Relaxed structures from a DFT study of the Si vacancy at the Si core of the basal 30° Shockley partial in SiC (P63mc)

They can include metastable forms and reference structures, such as a clean host or a free molecule. Learned potentials proposed many of the starting structures, and made any amorphous part.

The defect in the dipole's cell (C448Si447, charge +2), relaxed in r2SCAN:
895
Lattice="19.1785 -20.1684 -0.681 18.2296 20.1684 0.7312 0 0 12.3107" pbc="T T T"
C 20.714 -0.313 0.025
Si 11.867 0.265 0.049
Si 17.142 0.312 0.036
Si 20.814 -2.203 0.144
C 15.395 -0.33 0.091
Si 27.639 0.593 0.071
C 17.275 -17.955 0.188
Si 20.839 -17.332 0.194
C 20.89 -15.441 0.248
Si 19.1 -4.73 0.236
C 19.053 -2.833 0.166
C 24.434 -2.788 0.203
Si 15.488 -2.219 0.197
Si 26.201 -2.127 0.239
C 15.558 -15.432 0.279
Si 19.119 -14.807 0.258
C 19.143 -12.912 0.29
C 24.503 -12.924 0.317
Si 15.59 -12.284 0.322
Si 20.928 -12.289 0.293
C 15.593 -10.403 0.324
C 20.933 -10.396 0.306
Si 17.37 -9.771 0.303
Si 22.714 -9.763 0.329
C 17.361 -7.879 0.288
C 22.705 -7.857 0.326
Si 15.58 -7.261 0.301
Si 20.915 -7.245 0.291
C 15.56 -5.376 0.275
C 20.896 -5.351 0.252
Si 13.779 -4.756 0.313
Si 24.469 -4.693 0.29
C 13.741 -2.863 0.278
Si 10.248 -2.319 0.338
C 13.809 -12.902 0.359
C 10.258 -10.398 0.424
C 26.288 -10.397 0.39
Si 12.037 -9.775 0.373
C 12.032 -7.896 0.356
Si 10.252 -7.287 0.416
Si 26.285 -7.207 0.404
C 10.248 -5.417 0.421
C 26.279 -5.276 0.38
Si 28.07 -9.764 0.455
C 28.065 -7.843 0.483
Si 8.477 -4.787 0.495
Si 29.885 -4.682 0.549
C 8.485 -2.909 0.535
C 31.661 -5.334 0.6
C 29.913 -2.768 0.613
Si 4.998 -2.223 0.65
Si 8.666 0.247 0.592
C 3.218 -2.846 0.665
Si 31.749 -2.191 0.692
C 5.073 -0.328 0.748
C 31.881 -0.295 0.843
Si 3.326 0.312 0.777
Si 35.425 0.324 0.836
Si 30.19 0.392 0.849
C 3.427 2.203 0.873
Si 7.051 2.788 0.939
C 8.848 2.115 0.99
C 30.245 2.269 0.991
Si 33.754 2.852 0.954
C 7.092 4.687 0.998
Si 5.305 5.339 0.966
Si 7.113 7.862 1.044
Si 28.534 2.988 1.075
Si 10.698 5.299 1.124
Si 32.029 5.383 1.06
C 10.69 7.216 1.127
C 28.497 4.818 1.16
Si 26.717 5.414 1.23
C 26.713 7.284 1.227
Si 12.472 7.857 1.208
Si 28.491 7.902 1.168
C 12.463 9.761 1.219
Si 24.927 10.394 1.225
C 24.928 12.274 1.221
Si 12.468 12.931 1.25
C 24.984 2.274 1.283
C 12.498 4.686 1.26
C 23.185 4.752 1.317
Si 16.076 5.352 1.329
Si 21.401 5.376 1.342
C 16.053 7.249 1.285
C 21.387 7.262 1.308
Si 17.828 7.878 1.305
Si 23.158 7.889 1.283
C 17.818 9.766 1.293
C 23.152 9.767 1.265
Si 14.247 10.394 1.263
Si 19.596 10.398 1.292
C 14.247 12.299 1.283
C 19.602 12.291 1.299
Si 17.826 12.916 1.308
Si 23.158 12.905 1.268
C 17.849 14.806 1.339
C 23.173 14.788 1.3
Si 16.08 15.44 1.339
Si 21.409 15.429 1.336
Si 24.992 0.443 1.366
C 14.342 2.191 1.425
C 19.707 2.214 1.429
Si 12.523 2.787 1.356
Si 17.913 2.839 1.429
Si 23.195 2.882 1.37
C 17.867 4.726 1.359
C 16.128 17.337 1.4
Si 17.923 17.964 1.416
Si 19.798 0.322 1.543
C 18.001 19.86 1.494
C 18.058 -0.322 1.58
C 23.35 -0.303 1.56
Si 14.45 0.299 1.603
C 19.934 -17.959 1.719
Si 18.174 -17.326 1.737
C 16.392 -2.847 1.736
C 21.731 -2.82 1.709
Si 18.144 -2.211 1.692
Si 23.495 -2.193 1.704
C 12.662 -0.351 1.697
C 18.219 -15.438 1.791
Si 16.454 -14.801 1.819
Si 21.796 -14.814 1.797
C 21.821 -12.914 1.83
Si 18.255 -12.288 1.834
C 18.26 -10.401 1.841
Si 20.039 -9.768 1.841
C 14.693 -7.882 1.848
C 20.029 -7.871 1.83
Si 18.245 -7.254 1.82
C 18.223 -5.365 1.785
C 23.58 -5.327 1.831
Si 16.437 -4.74 1.796
Si 21.775 -4.721 1.786
Si 12.826 -2.234 1.809
C 16.473 -12.911 1.851
Si 12.928 -12.275 1.909
Si 23.608 -12.294 1.853
C 12.927 -10.401 1.904
C 23.61 -10.393 1.874
Si 14.703 -9.771 1.866
Si 25.393 -9.76 1.919
C 25.387 -7.841 1.929
Si 12.911 -7.267 1.883
Si 23.594 -7.233 1.87
C 12.892 -5.381 1.868
Si 11.111 -4.76 1.944
Si 27.174 -4.644 1.933
C 27.159 -2.628 1.878
Si 9.365 -9.779 1.972
C 9.361 -7.905 1.96
Si 7.588 -7.28 2.02
Si 28.959 -7.214 2.038
C 7.596 -5.405 2.044
C 11.066 -2.834 1.951
C 28.04 0.808 2.035
C 28.959 -5.287 2.056
Si 5.837 -4.752 2.104
Si 7.664 -2.26 2.117
Si 28.998 -2.09 2.118
Si 32.579 -4.714 2.16
C 5.875 -2.859 2.163
C 32.623 -2.814 2.227
Si 2.348 -2.209 2.215
C 7.826 -0.368 2.196
Si 34.432 -2.198 2.265
C 2.419 -0.314 2.293
Si 0.669 0.32 2.315
Si 6.026 0.287 2.277
C 34.516 -0.302 2.364
C 29.1 -0.089 2.437
Si 32.769 0.342 2.404
C 6.127 2.175 2.445
Si 4.346 2.82 2.43
C 32.855 2.225 2.489
C 4.396 4.714 2.488
C 27.692 2.128 2.626
Si 9.781 2.728 2.621
Si 31.118 2.877 2.557
C 9.793 4.648 2.627
C 31.134 4.753 2.605
Si 8.002 5.311 2.561
C 8.009 7.226 2.588
Si 29.382 5.412 2.69
C 29.379 7.284 2.698
Si 9.793 7.852 2.655
C 9.786 9.763 2.683
Si 11.567 10.399 2.748
Si 25.892 2.845 2.78
C 25.863 4.724 2.781
Si 13.395 5.332 2.801
Si 24.071 5.369 2.839
C 13.375 7.235 2.762
C 24.057 7.255 2.817
Si 15.154 7.869 2.812
Si 20.495 7.882 2.846
Si 25.823 7.895 2.772
C 15.142 9.765 2.808
C 20.487 9.766 2.829
C 25.817 9.766 2.755
Si 16.924 10.396 2.829
Si 22.263 10.398 2.808
C 11.562 12.316 2.775
C 16.928 12.294 2.842
C 22.267 12.285 2.81
Si 15.149 12.92 2.831
Si 20.495 12.913 2.838
C 11.608 2.137 2.898
C 22.355 2.22 2.926
C 15.192 4.715 2.869
C 20.531 4.731 2.892
Si 18.744 5.362 2.891
C 18.724 7.254 2.85
C 15.172 14.814 2.862
C 20.515 14.799 2.869
Si 18.748 15.435 2.887
C 18.792 17.33 2.945
C 17.039 2.206 2.978
Si 15.237 2.825 2.952
Si 20.568 2.848 2.955
C 15.403 -0.335 3.135
C 20.691 -0.316 3.101
Si 17.146 0.311 3.094
Si 22.421 0.332 3.065
C 19.045 -2.836 3.245
Si 20.803 -2.205 3.225
C 17.274 -17.955 3.266
Si 20.84 -17.332 3.27
C 20.89 -15.441 3.326
Si 19.119 -14.807 3.335
C 15.561 -5.377 3.349
C 20.892 -5.355 3.329
Si 19.097 -4.732 3.314
C 13.741 -2.868 3.335
C 24.432 -2.783 3.289
Si 15.488 -2.223 3.262
Si 11.791 0.255 3.297
C 15.558 -15.432 3.357
C 13.809 -12.904 3.436
C 19.143 -12.912 3.368
C 24.501 -12.921 3.394
Si 15.59 -12.286 3.398
Si 20.928 -12.29 3.37
C 15.592 -10.404 3.399
C 20.932 -10.397 3.383
Si 12.036 -9.777 3.449
Si 17.369 -9.772 3.38
Si 22.713 -9.765 3.406
C 12.032 -7.897 3.433
C 17.361 -7.879 3.364
C 22.704 -7.861 3.403
Si 15.58 -7.262 3.378
Si 20.914 -7.248 3.368
Si 13.78 -4.759 3.386
Si 24.47 -4.706 3.374
Si 26.202 -2.173 3.408
C 10.256 -10.4 3.501
C 26.288 -10.398 3.467
Si 28.071 -9.765 3.532
Si 10.251 -7.289 3.484
Si 26.282 -7.217 3.479
C 10.246 -5.42 3.492
C 26.276 -5.292 3.455
C 28.065 -7.844 3.559
Si 8.475 -4.793 3.584
Si 29.88 -4.665 3.616
C 8.473 -2.92 3.646
Si 10.227 -2.317 3.598
C 31.656 -5.325 3.675
C 3.219 -2.846 3.737
C 29.903 -2.725 3.667
Si 4.999 -2.223 3.719
Si 31.742 -2.169 3.766
C 5.082 -0.328 3.792
Si 3.33 0.312 3.834
Si 8.594 0.262 3.842
C 31.821 -0.278 3.91
Si 35.425 0.325 3.913
C 3.429 2.202 3.948
Si 30.072 0.394 4.017
Si 7.037 2.803 4.024
Si 33.751 2.852 4.035
Si 5.302 5.344 4.044
C 8.813 2.139 4.087
C 30.226 2.254 4.103
C 7.084 4.697 4.077
Si 32.029 5.38 4.141
Si 7.112 7.861 4.121
C 10.218 -0.507 4.161
Si 28.49 2.864 4.211
C 28.48 4.748 4.213
Si 10.7 5.299 4.198
C 10.691 7.216 4.202
Si 28.487 7.899 4.243
C 25.043 2.176 4.342
C 12.504 4.691 4.331
Si 26.719 5.388 4.306
C 26.712 7.268 4.3
Si 12.473 7.856 4.285
C 12.463 9.761 4.295
C 23.153 9.764 4.338
Si 14.246 10.396 4.34
Si 24.927 10.394 4.301
C 24.929 12.274 4.297
Si 12.465 12.936 4.328
Si 23.158 12.906 4.343
Si 12.537 2.797 4.427
Si 23.239 2.838 4.431
C 17.867 4.724 4.437
C 23.201 4.724 4.391
Si 16.075 5.35 4.407
Si 21.412 5.363 4.416
C 16.053 7.247 4.362
C 21.392 7.253 4.384
Si 17.828 7.877 4.382
Si 23.16 7.885 4.357
C 17.817 9.766 4.37
Si 19.596 10.398 4.369
C 14.245 12.302 4.36
C 19.601 12.291 4.376
Si 17.826 12.916 4.386
C 17.849 14.806 4.417
C 23.173 14.788 4.372
Si 16.08 15.44 4.416
Si 21.409 15.43 4.411
Si 25.086 0.26 4.484
C 14.359 2.192 4.497
C 19.706 2.212 4.509
Si 17.912 2.836 4.508
C 16.128 17.337 4.476
Si 17.923 17.964 4.494
C 23.336 -0.317 4.597
Si 19.789 0.318 4.624
C 18.001 19.86 4.573
C 18.04 -0.322 4.662
Si 14.536 0.298 4.666
C 19.936 -17.96 4.796
Si 18.174 -17.327 4.814
C 16.38 -2.844 4.815
C 21.717 -2.832 4.784
Si 18.136 -2.211 4.771
Si 23.472 -2.198 4.793
C 12.848 -0.367 4.753
C 18.219 -15.438 4.869
Si 16.453 -14.802 4.898
Si 21.793 -14.811 4.876
C 16.472 -12.911 4.929
C 21.819 -12.912 4.908
Si 18.255 -12.288 4.911
Si 23.608 -12.294 4.932
C 18.259 -10.401 4.919
Si 14.706 -9.778 4.944
Si 20.038 -9.769 4.92
C 14.704 -7.896 4.926
C 20.028 -7.872 4.908
Si 18.243 -7.254 4.899
Si 23.594 -7.237 4.947
C 12.926 -5.421 4.945
C 18.219 -5.365 4.864
C 23.576 -5.335 4.908
Si 16.432 -4.739 4.875
Si 21.771 -4.728 4.864
C 27.198 -2.741 4.947
Si 12.871 -2.262 4.883
Si 12.925 -12.278 4.984
C 12.926 -10.402 4.981
C 23.61 -10.394 4.952
Si 9.366 -9.776 5.049
Si 25.393 -9.761 4.998
C 9.364 -7.898 5.038
C 25.387 -7.844 5.007
Si 12.928 -7.288 4.961
Si 11.152 -4.839 5.018
Si 27.187 -4.677 5.007
C 11.166 -3.01 5.021
Si 7.587 -7.282 5.099
Si 28.968 -7.219 5.114
C 7.589 -5.41 5.124
C 28.975 -5.3 5.129
Si 5.827 -4.758 5.182
Si 32.578 -4.714 5.236
C 5.842 -2.872 5.242
Si 7.601 -2.253 5.199
Si 29.025 -2.132 5.236
C 32.623 -2.816 5.296
Si 2.354 -2.21 5.292
Si 34.43 -2.198 5.338
C 7.614 -0.359 5.296
C 2.437 -0.314 5.369
C 34.513 -0.302 5.431
Si 0.676 0.318 5.392
Si 5.929 0.303 5.369
C 29.155 -0.255 5.521
Si 32.764 0.339 5.462
C 6.102 2.189 5.526
Si 4.336 2.832 5.51
C 32.852 2.224 5.566
Si 31.111 2.876 5.639
C 4.39 4.722 5.566
Si 8.004 5.311 5.638
Si 9.8 2.741 5.688
C 9.798 4.655 5.704
C 31.131 4.753 5.683
Si 29.372 5.4 5.745
C 8.009 7.226 5.666
Si 9.794 7.851 5.733
C 27.599 2.346 5.767
C 13.374 7.233 5.84
C 29.375 7.276 5.763
Si 25.819 7.894 5.845
C 9.787 9.762 5.76
C 25.818 9.767 5.83
Si 11.569 10.397 5.825
C 10.244 -0.516 5.901
Si 25.848 2.894 5.879
C 15.191 4.714 5.949
C 25.824 4.764 5.858
Si 13.393 5.328 5.882
Si 24.056 5.387 5.916
C 18.725 7.253 5.927
C 24.046 7.268 5.894
Si 15.153 7.868 5.889
Si 20.497 7.881 5.921
C 15.142 9.763 5.884
C 20.488 9.765 5.905
Si 16.924 10.396 5.906
Si 22.263 10.397 5.883
C 11.567 12.31 5.852
C 16.928 12.293 5.919
C 22.268 12.286 5.886
Si 15.15 12.919 5.909
Si 20.495 12.913 5.915
C 15.172 14.814 5.939
C 20.516 14.8 5.946
C 11.639 2.155 5.958
C 22.376 2.217 5.999
Si 15.234 2.824 6.033
Si 20.583 2.845 6.027
C 20.536 4.73 5.968
Si 18.748 5.36 5.966
Si 18.749 15.436 5.965
C 18.795 17.331 6.022
C 25.958 -0.314 6.052
Si 22.45 0.329 6.132
Si 27.587 0.538 6.146
C 17.038 2.206 6.06
C 15.396 -0.33 6.247
C 20.706 -0.316 6.176
Si 11.868 0.265 6.204
Si 17.143 0.311 6.193
C 17.272 -17.956 6.343
Si 20.839 -17.332 6.349
C 19.046 -2.836 6.322
Si 20.805 -2.205 6.303
C 15.555 -15.432 6.435
C 20.89 -15.441 6.404
Si 19.119 -14.807 6.413
C 19.143 -12.912 6.445
Si 20.928 -12.29 6.448
C 17.361 -7.879 6.444
Si 20.914 -7.249 6.447
C 15.56 -5.376 6.43
C 20.892 -5.357 6.409
Si 19.098 -4.732 6.392
C 13.741 -2.864 6.433
C 24.425 -2.808 6.359
Si 15.488 -2.219 6.353
Si 26.203 -2.161 6.402
C 13.806 -12.903 6.513
C 24.503 -12.924 6.472
Si 15.588 -12.285 6.477
C 15.592 -10.403 6.479
C 20.932 -10.397 6.462
C 26.289 -10.398 6.545
Si 12.036 -9.777 6.528
Si 17.369 -9.772 6.459
Si 22.713 -9.765 6.485
C 12.032 -7.896 6.511
C 22.705 -7.86 6.482
Si 15.58 -7.261 6.456
C 26.277 -5.3 6.532
Si 13.779 -4.757 6.468
Si 24.466 -4.707 6.451
Si 10.248 -2.319 6.493
C 10.257 -10.401 6.577
Si 28.072 -9.766 6.61
C 28.067 -7.846 6.635
Si 10.252 -7.288 6.571
Si 26.283 -7.218 6.559
C 10.248 -5.417 6.576
Si 8.477 -4.787 6.65
Si 29.896 -4.694 6.705
C 8.485 -2.909 6.691
Si 8.667 0.247 6.748
C 31.67 -5.342 6.753
C 3.217 -2.846 6.82
C 29.936 -2.793 6.761
Si 4.997 -2.223 6.805
Si 31.754 -2.186 6.846
C 5.073 -0.329 6.904
Si 3.326 0.312 6.932
C 31.877 -0.292 6.988
Si 35.418 0.324 6.988
C 3.427 2.203 7.028
Si 30.15 0.352 7.068
C 8.848 2.115 7.146
Si 7.052 2.788 7.094
Si 33.748 2.85 7.111
Si 5.305 5.339 7.121
C 30.208 2.245 7.172
C 7.092 4.687 7.153
Si 32.024 5.381 7.217
Si 7.113 7.861 7.199
Si 28.489 2.968 7.286
C 28.491 4.816 7.305
Si 10.698 5.299 7.279
C 10.69 7.216 7.282
Si 28.487 7.896 7.317
C 12.499 4.686 7.415
Si 26.711 5.409 7.38
C 16.054 7.248 7.439
C 26.708 7.282 7.377
Si 12.473 7.856 7.363
Si 23.155 7.892 7.435
C 12.464 9.759 7.373
C 17.818 9.766 7.447
C 23.151 9.769 7.417
Si 14.248 10.393 7.418
Si 19.597 10.398 7.445
Si 24.927 10.394 7.378
C 14.251 12.296 7.438
C 24.928 12.274 7.375
Si 12.473 12.927 7.406
Si 23.158 12.905 7.422
C 25.005 2.24 7.457
Si 12.524 2.787 7.511
Si 23.227 2.862 7.522
C 17.87 4.725 7.513
C 23.187 4.744 7.472
Si 16.078 5.351 7.483
Si 21.406 5.37 7.496
C 21.387 7.259 7.463
Si 17.829 7.877 7.459
C 19.602 12.291 7.453
Si 17.826 12.915 7.463
C 17.849 14.806 7.494
C 23.172 14.788 7.454
Si 16.079 15.44 7.493
Si 21.409 15.429 7.491
Si 25.07 0.351 7.602
C 14.342 2.191 7.58
C 19.715 2.213 7.583
Si 17.919 2.838 7.583
C 16.125 17.338 7.552
Si 17.921 17.964 7.57
C 17.997 19.86 7.647
C 18.063 -0.322 7.739
C 23.348 -0.305 7.694
Si 19.807 0.32 7.7
Si 18.145 -2.211 7.849
Si 14.451 0.299 7.76
C 19.933 -17.959 7.873
Si 18.174 -17.327 7.89
C 18.218 -15.438 7.945
C 18.223 -5.365 7.943
Si 21.776 -4.723 7.941
C 16.392 -2.846 7.892
C 21.726 -2.825 7.862
Si 23.493 -2.191 7.863
C 12.663 -0.352 7.852
Si 16.454 -14.801 7.973
Si 21.796 -14.814 7.953
C 16.473 -12.911 8.006
C 21.82 -12.915 7.985
Si 18.255 -12.288 7.989
Si 23.608 -12.294 8.009
C 18.26 -10.401 7.996
C 23.61 -10.394 8.03
Si 14.703 -9.77 8.021
Si 20.039 -9.769 7.998
C 14.693 -7.881 8.004
C 20.029 -7.872 7.987
Si 12.912 -7.267 8.038
Si 18.245 -7.254 7.977
Si 23.595 -7.235 8.027
C 12.893 -5.381 8.023
C 23.578 -5.336 7.989
Si 16.437 -4.74 7.952
C 27.204 -2.723 8
Si 12.826 -2.234 7.965
Si 12.926 -12.272 8.062
C 12.927 -10.399 8.059
Si 9.365 -9.779 8.125
Si 25.394 -9.761 8.076
C 9.362 -7.905 8.115
C 25.387 -7.845 8.087
Si 11.111 -4.76 8.099
Si 27.191 -4.661 8.078
C 11.066 -2.834 8.107
Si 7.589 -7.28 8.175
Si 28.967 -7.223 8.194
C 7.596 -5.405 8.199
C 28.975 -5.311 8.212
Si 5.837 -4.753 8.259
Si 32.581 -4.719 8.317
C 5.874 -2.859 8.318
Si 7.664 -2.26 8.272
Si 29.051 -2.157 8.304
C 32.627 -2.819 8.383
Si 2.347 -2.209 8.37
Si 34.432 -2.199 8.421
C 7.826 -0.368 8.351
C 2.417 -0.314 8.447
Si 6.026 0.286 8.432
C 34.518 -0.303 8.518
Si 0.667 0.319 8.469
Si 27.633 0.547 8.509
C 29.271 -0.287 8.61
Si 32.767 0.335 8.553
C 6.126 2.175 8.601
C 32.85 2.223 8.645
Si 4.346 2.82 8.585
C 4.396 4.714 8.644
Si 31.104 2.869 8.71
Si 8.002 5.311 8.717
C 8.009 7.225 8.743
C 27.623 2.364 8.849
Si 9.781 2.728 8.776
C 9.793 4.648 8.783
C 31.129 4.752 8.76
Si 29.376 5.419 8.835
Si 9.793 7.852 8.811
C 9.787 9.761 8.838
C 25.829 4.785 8.942
C 13.376 7.235 8.917
C 29.377 7.29 8.85
Si 25.818 7.9 8.923
C 25.817 9.77 8.908
Si 11.57 10.395 8.903
C 11.568 12.307 8.93
Si 25.858 2.921 8.963
C 15.193 4.715 9.024
C 20.531 4.733 9.048
Si 13.395 5.331 8.956
Si 18.745 5.362 9.045
Si 24.055 5.397 8.993
C 18.723 7.254 9.005
C 24.045 7.276 8.972
Si 15.154 7.868 8.967
Si 20.493 7.884 8.999
C 15.143 9.762 8.963
C 20.487 9.768 8.983
Si 16.925 10.395 8.984
Si 22.262 10.4 8.961
C 16.93 12.293 8.997
C 22.267 12.286 8.964
Si 15.152 12.917 8.986
Si 20.494 12.913 8.993
C 15.174 14.812 9.018
C 20.514 14.8 9.024
Si 18.747 15.436 9.042
C 11.608 2.137 9.053
C 17.041 2.206 9.132
C 22.365 2.226 9.084
Si 15.239 2.826 9.107
Si 20.577 2.848 9.108
C 18.791 17.33 9.099
C 26.063 -0.25 9.177
Si 17.149 0.311 9.249
Si 22.454 0.336 9.213
C 15.405 -0.334 9.292
C 20.711 -0.312 9.262
C 17.276 -17.955 9.419
Si 20.84 -17.332 9.425
C 19.05 -2.834 9.403
C 24.447 -2.788 9.433
Si 15.489 -2.222 9.418
Si 20.811 -2.202 9.38
C 15.558 -15.431 9.511
C 20.89 -15.441 9.481
Si 19.119 -14.807 9.49
C 19.143 -12.912 9.523
C 24.501 -12.921 9.55
Si 20.928 -12.289 9.525
C 20.933 -10.397 9.539
Si 17.37 -9.771 9.536
C 17.361 -7.879 9.52
Si 15.581 -7.261 9.533
Si 20.916 -7.246 9.525
C 15.561 -5.376 9.505
C 20.894 -5.353 9.487
Si 13.78 -4.758 9.541
Si 19.1 -4.73 9.471
Si 24.476 -4.694 9.524
C 13.742 -2.868 9.49
Si 26.231 -2.123 9.462
Si 11.791 0.255 9.453
C 13.809 -12.899 9.589
Si 15.59 -12.284 9.552
C 15.593 -10.402 9.554
C 26.288 -10.398 9.624
Si 12.038 -9.774 9.604
Si 22.714 -9.764 9.563
C 12.033 -7.895 9.588
C 22.705 -7.86 9.561
Si 10.252 -7.289 9.639
Si 26.285 -7.211 9.635
C 10.246 -5.419 9.647
C 26.281 -5.293 9.608
C 10.258 -10.394 9.657
Si 28.071 -9.766 9.688
C 28.067 -7.848 9.715
Si 8.474 -4.793 9.739
C 31.668 -5.343 9.832
Si 29.892 -4.696 9.786
C 8.473 -2.919 9.801
Si 10.227 -2.318 9.753
C 3.218 -2.846 9.891
C 29.929 -2.792 9.854
Si 4.999 -2.223 9.874
Si 31.748 -2.183 9.929
C 5.082 -0.328 9.947
Si 3.329 0.312 9.989
Si 8.593 0.262 9.997
C 31.855 -0.287 10.088
Si 35.427 0.324 10.067
C 3.429 2.202 10.103
Si 30.106 0.366 10.153
C 8.813 2.139 10.242
Si 7.037 2.803 10.179
Si 33.755 2.852 10.183
C 7.084 4.697 10.232
Si 5.302 5.344 10.199
C 10.218 -0.507 10.316
C 30.213 2.248 10.255
Si 32.03 5.386 10.288
Si 7.112 7.862 10.277
Si 28.487 2.929 10.363
C 28.488 4.797 10.39
Si 10.7 5.299 10.354
C 10.691 7.216 10.358
Si 12.473 7.855 10.441
Si 28.489 7.907 10.398
C 25.006 2.266 10.537
C 12.504 4.691 10.486
Si 26.717 5.42 10.458
C 16.052 7.247 10.518
C 21.386 7.263 10.541
C 26.712 7.291 10.457
Si 17.827 7.877 10.537
Si 23.154 7.896 10.512
C 12.464 9.759 10.451
C 17.818 9.766 10.525
C 23.151 9.772 10.495
Si 14.248 10.392 10.496
Si 19.596 10.399 10.524
Si 24.928 10.396 10.456
C 14.25 12.296 10.516
C 19.602 12.291 10.532
C 24.929 12.276 10.453
Si 12.471 12.926 10.483
Si 17.826 12.915 10.541
Si 23.158 12.906 10.499
C 23.172 14.789 10.528
Si 12.537 2.798 10.582
Si 23.223 2.873 10.597
C 17.867 4.725 10.592
C 23.185 4.752 10.55
Si 16.075 5.35 10.562
Si 21.403 5.375 10.573
C 17.849 14.805 10.573
Si 16.08 15.439 10.572
Si 21.409 15.43 10.566
C 16.128 17.336 10.633
Si 17.923 17.964 10.65
Si 25.13 0.39 10.675
C 14.359 2.192 10.652
C 19.707 2.214 10.663
Si 17.912 2.837 10.662
C 18.001 19.859 10.729
C 18.046 -0.32 10.818
C 23.391 -0.287 10.771
Si 14.535 0.298 10.821
Si 19.796 0.322 10.775
C 21.736 -2.817 10.937
Si 18.14 -2.21 10.926
Si 23.503 -2.179 10.931
C 12.847 -0.366 10.908
C 19.937 -17.96 10.951
Si 18.175 -17.327 10.968
C 18.219 -15.438 11.023
Si 21.793 -14.81 11.031
C 18.221 -5.363 11.02
Si 16.433 -4.738 11.03
Si 21.78 -4.718 11.017
C 16.383 -2.842 10.971
Si 12.871 -2.261 11.039
Si 16.454 -14.801 11.051
C 16.472 -12.91 11.084
C 21.819 -12.912 11.063
Si 12.929 -12.272 11.14
Si 18.255 -12.288 11.066
Si 23.608 -12.293 11.087
C 12.928 -10.398 11.136
C 18.26 -10.4 11.074
C 23.611 -10.392 11.108
Si 14.708 -9.776 11.099
Si 20.039 -9.768 11.075
C 14.704 -7.894 11.081
C 20.029 -7.87 11.064
Si 12.929 -7.287 11.116
Si 18.243 -7.253 11.054
Si 23.596 -7.231 11.102
C 12.926 -5.42 11.101
C 23.582 -5.33 11.063
C 27.189 -2.711 11.089
Si 9.367 -9.773 11.205
Si 25.394 -9.758 11.154
C 9.365 -7.896 11.194
C 25.389 -7.838 11.165
Si 11.152 -4.839 11.173
Si 27.186 -4.65 11.153
C 11.166 -3.01 11.176
Si 7.587 -7.281 11.255
Si 28.964 -7.22 11.272
C 7.588 -5.409 11.28
C 28.968 -5.306 11.293
Si 5.827 -4.758 11.338
Si 32.58 -4.72 11.393
C 5.842 -2.872 11.397
Si 7.601 -2.253 11.354
Si 2.355 -2.21 11.448
Si 29.016 -2.136 11.377
C 32.627 -2.821 11.461
Si 34.434 -2.2 11.498
C 7.614 -0.359 11.451
C 2.437 -0.314 11.524
Si 0.677 0.318 11.547
Si 5.929 0.303 11.524
C 34.525 -0.305 11.595
Si 32.784 0.339 11.615
C 29.153 -0.239 11.684
C 6.102 2.189 11.681
C 32.864 2.225 11.717
Si 4.336 2.832 11.665
C 4.39 4.722 11.722
Si 9.8 2.741 11.844
Si 31.131 2.888 11.766
C 31.138 4.763 11.832
Si 8.004 5.311 11.793
C 8.009 7.226 11.821
C 27.598 2.368 11.925
C 9.798 4.655 11.859
Si 29.385 5.423 11.9
C 29.379 7.291 11.928
Si 9.793 7.851 11.889
C 9.787 9.762 11.917
Si 25.848 2.95 12.026
C 25.828 4.8 12.021
Si 13.393 5.328 12.037
C 13.374 7.233 11.997
C 24.045 7.279 12.049
Si 15.153 7.868 12.045
Si 25.82 7.902 12.003
C 15.142 9.763 12.041
C 25.818 9.772 11.988
Si 11.569 10.396 11.981
Si 22.263 10.399 12.041
C 11.566 12.309 12.008
C 22.268 12.287 12.043
C 10.244 -0.516 12.056
C 11.639 2.155 12.113
C 15.191 4.715 12.105
C 20.531 4.735 12.125
Si 18.744 5.363 12.123
Si 24.051 5.404 12.069
C 18.723 7.255 12.083
Si 20.494 7.885 12.078
C 20.487 9.769 12.062
Si 16.924 10.395 12.062
C 16.929 12.293 12.075
Si 15.151 12.917 12.064
Si 20.495 12.914 12.071
C 15.173 14.812 12.096
C 20.516 14.801 12.102
Si 18.749 15.436 12.12
C 17.037 2.207 12.215
C 22.36 2.23 12.16
Si 15.234 2.825 12.188
Si 20.57 2.851 12.185
C 18.796 17.331 12.178
C 26.009 -0.254 12.312
Si 22.448 0.346 12.267
